Relaxed surfaces of AlBiO3 (R3m)

Miller indices refer to the conventional cell with roughly a = 5.4 Å, c = 6.7 Å. A slab's termination, or an adsorbate's site, needn't be the most stable one. Unless it was free, the lattice is the bulk crystal's, which may come from another functional.

A (10-11) slab (4 Al, 4 Bi and 12 O atoms), relaxed in r2SCAN with the first 10 atoms held:
20
Lattice="3.8287 0 0 -0.0565 3.8283 0 0 0 27.9159" pbc="T T F"
Al 3.76 0.068 11.058
O 1.784 0.193 11.182
O 3.605 2.042 11.182
Bi 2.019 1.783 12.748
O 3.605 0.22 13.03
Al 3.703 0.123 14.886
O 1.727 0.249 15.01
O 3.549 2.098 15.01
Bi 1.963 1.838 16.576
O 3.549 0.276 16.858
O 1.87 0.07 7.343
O 3.73 1.957 7.343
Al -0.05 3.821 7.405
Bi 2.04 1.763 8.87
O 3.679 0.147 9.212
Al 3.65 0.176 18.721
O 1.657 0.351 18.808
O 3.446 2.166 18.808
Bi 1.999 1.803 20.42
O 3.505 0.319 20.66

A (11-20) slab (6 Al, 6 Bi and 18 O atoms), relaxed in r2SCAN:
30
Lattice="3.8287 0 0 0.113 5.4532 0 0 0 30.4915" pbc="T T F"
O 3.848 1.368 7.37
Bi 1.743 2.243 8.274
O 1.959 0.117 8.595
Al 3.811 0.12 8.764
O 0.203 4.14 9.819
O 0.214 1.465 9.959
Al 0.096 2.783 11.198
O 2.052 2.96 11.324
Bi 1.923 5.159 11.283
O 0.189 4.377 12.43
O 0.138 1.646 12.699
O 1.998 0.222 13.834
Al 0.032 0.064 13.921
Bi 1.79 2.471 13.885
O 0.258 4.186 15.211
O 0.202 1.459 15.281
Al 0.089 2.79 16.571
Bi 1.847 5.197 16.607
O 2.054 2.948 16.658
O 0.195 4.372 17.793
O 0.132 1.651 18.061
O 1.996 0.234 19.167
Bi 1.867 2.432 19.208
Al 0.039 0.057 19.294
O 0.271 4.191 20.532
O 0.146 1.413 20.673
Al 3.867 2.847 21.728
O 2.016 2.844 21.897
Bi 1.8 4.97 22.217
O 3.905 4.095 23.122

A (0001) slab (12 Al, 12 Bi and 36 O atoms), relaxed in r2SCAN with the first 26 atoms held:
60
Lattice="5.3745 0 0 0 9.3088 0 0 0 27.9173" pbc="T T F"
O 1.298 2.354 11.716
O 4.077 2.354 11.716
O 0 4.601 11.716
O 1.39 7.008 11.716
O 3.985 7.008 11.716
O 2.687 9.256 11.716
Al 2.687 1.551 12.658
Al 0 6.206 12.658
Bi 0 3.103 13.386
Bi 2.687 7.757 13.386
O 1.39 0.802 13.959
O 3.985 0.802 13.959
O 2.687 3.05 13.959
O 1.298 5.457 13.959
O 4.077 5.457 13.959
O 0 7.704 13.959
Al 0 0 14.901
Al 2.687 4.654 14.901
Bi 2.687 1.551 15.629
Bi 0 6.206 15.629
O 0 1.498 16.202
O 1.39 3.905 16.202
O 3.985 3.905 16.202
O 2.687 6.153 16.202
O 1.298 8.56 16.202
O 4.077 8.56 16.202
Bi 2.861 9.251 6.943
O 4.924 9.109 7.026
O 2.419 4.678 7.133
O 2.829 1.826 7.583
Al 2.847 3.388 8.269
Bi 1.072 5.667 8.299
Al 0.146 9.26 8.636
O 1.783 8.54 8.818
O 1.456 3.829 9.409
O 4.132 3.8 9.426
O 2.69 6.22 9.524
O 0.172 1.382 9.622
O 4.373 8.435 9.674
Al 0.124 3.021 10.383
Al 2.791 7.825 10.361
Bi 2.997 4.772 11.125
Bi 5.187 0.177 11.456
Al 0.019 3.106 17.141
Al 2.73 7.72 17.209
Bi 2.581 4.781 17.903
Bi 5.326 9.165 17.905
O 4.198 7.058 18.218
O 1.256 2.339 18.418
O 0.211 4.593 18.423
O 2.715 9.196 18.439
O 1.601 6.808 18.481
O 4.027 2.47 18.698
Al 2.601 1.525 19.129
Al 0.003 6.421 19.352
Bi 5.318 3.411 20.208
O 0.32 7.994 20.325
Bi 2.368 8.241 20.51
O 4.758 5.366 20.666
O 2.367 1.037 20.775

A (11-23) slab (12 Al, 12 Bi and 36 O atoms), relaxed in r2SCAN with the first 22 atoms held:
60
Lattice="7.6574 0 0 -0.0565 8.5103 0 0 0 24.7915" pbc="T T F"
O 3.492 6.879 10.674
O 7.321 6.879 10.674
Al 3.647 0.081 11.397
Al 7.476 0.081 11.397
O 3.492 4.421 11.505
O 7.321 4.421 11.505
O 1.671 0.137 11.564
O 5.499 0.137 11.564
Bi 1.906 5.943 11.956
Bi 5.735 5.943 11.956
O 3.492 1.788 12.396
O 7.321 1.788 12.396
Al 3.59 3.5 13.119
Al 7.419 3.5 13.119
O 3.436 7.84 13.227
O 7.264 7.84 13.227
O 1.614 3.556 13.286
O 5.443 3.556 13.286
Bi 1.906 0.852 13.678
Bi 5.735 0.852 13.678
O 3.436 5.207 14.118
O 7.264 5.207 14.118
O 3.634 0.422 7.046
O 5.815 1.771 7.725
O 7.31 6.227 7.988
O 1.447 1.741 8.067
Al 4.123 1.781 8.061
O 3.751 6.259 8.089
Bi 2.264 7.91 8.22
Al 7.4 1.978 8.303
Bi 5.646 7.301 8.53
O 3.665 3.381 8.868
O 7.363 3.549 9.105
Al 7.569 5.3 9.504
Al 3.614 5.186 9.575
O 3.54 0.88 9.658
O 1.721 5.155 9.798
O 5.481 5.339 9.837
O 7.272 1.085 9.88
Bi 1.983 2.622 10.06
Bi 5.922 2.743 10.642
Al 7.316 6.814 14.778
O 3.472 2.712 14.932
Al 3.552 6.891 14.881
O 7.338 2.621 14.999
O 1.446 7.138 14.987
O 5.458 7.272 15.122
Bi 1.982 4.307 15.453
Bi 6.08 4.27 15.988
O 3.298 8.453 15.961
Al 3.479 1.663 16.356
O 3.211 5.96 16.546
O 7.3 6.226 16.571
O 7.484 0.352 16.708
Al 0.209 2.078 16.69
O 1.934 2.095 16.99
O 5.064 1.597 17.054
Bi 1.565 7.316 17.129
Bi 5.519 8.044 17.19
O 7.251 3.484 17.493
